Relaxed point defects in LiAlSi2As4 (I-4)

Each is one defect in a periodic cell, named by the atoms that it adds and removes. Nearby atoms may have rearranged, and its site needn't be the most stable one. Unless it was free, the lattice is the bulk crystal's, which may come from another functional.

Mg in place of one Li atom (Al6As24Li5MgSi12, charge +1), loosely relaxed in r2SCAN:
48
Lattice="2.8183 -8.455 -5.4375 2.8183 8.455 -5.4375 8.455 -2.8183 5.4375" pbc="T T T"
Al 5.661 -2.847 -8.128
Si 8.471 -0.016 -8.134
Al 5.616 2.851 -8.12
As 4.21 -4.311 -6.754
As 7.06 -1.325 -6.762
As 4.217 1.326 -6.761
Si 5.657 -5.623 -5.451
Li 8.451 -2.821 -5.441
Mg 14.088 -2.82 -5.435
Si 5.641 0.002 -5.437
Si 11.255 0.014 -5.423
Li 8.442 2.81 -5.445
Si 5.642 5.624 -5.424
As 6.973 -4.211 -4.102
As 4.312 -1.427 -4.121
As 9.937 -1.425 -4.113
As 6.967 1.422 -4.104
As 4.3 4.205 -4.112
As 4.35 -6.997 -4.039
As 12.552 -4.279 -4.039
Al 2.847 0.021 -2.759
Al 8.427 5.612 -2.757
Al 8.46 -5.635 -2.725
Si 5.637 -2.815 -2.724
Si 11.252 -2.798 -2.701
Al 8.449 -0.003 -2.726
Si 5.636 2.814 -2.727
Si 11.243 2.803 -2.749
As 9.817 -9.737 -1.397
As 1.449 -1.535 -1.403
As 7.035 -7.119 -1.325
As 4.247 -4.135 -1.319
As 9.872 -4.143 -1.327
As 7.028 -1.484 -1.336
As 4.245 1.49 -1.333
As 9.875 1.487 -1.335
As 7.023 4.15 -1.336
Li 11.266 -5.63 -0.006
Si 8.442 -2.817 -0.014
Li 5.633 -0.004 -0.011
Li 11.265 -0.002 -0.008
Si 8.432 2.802 -0.028
As 9.785 -7.029 1.328
As 7.116 -4.242 1.313
As 4.141 -1.388 1.322
As 9.778 -1.402 1.319
As 7.118 1.39 1.321
Si 8.476 0.014 2.69
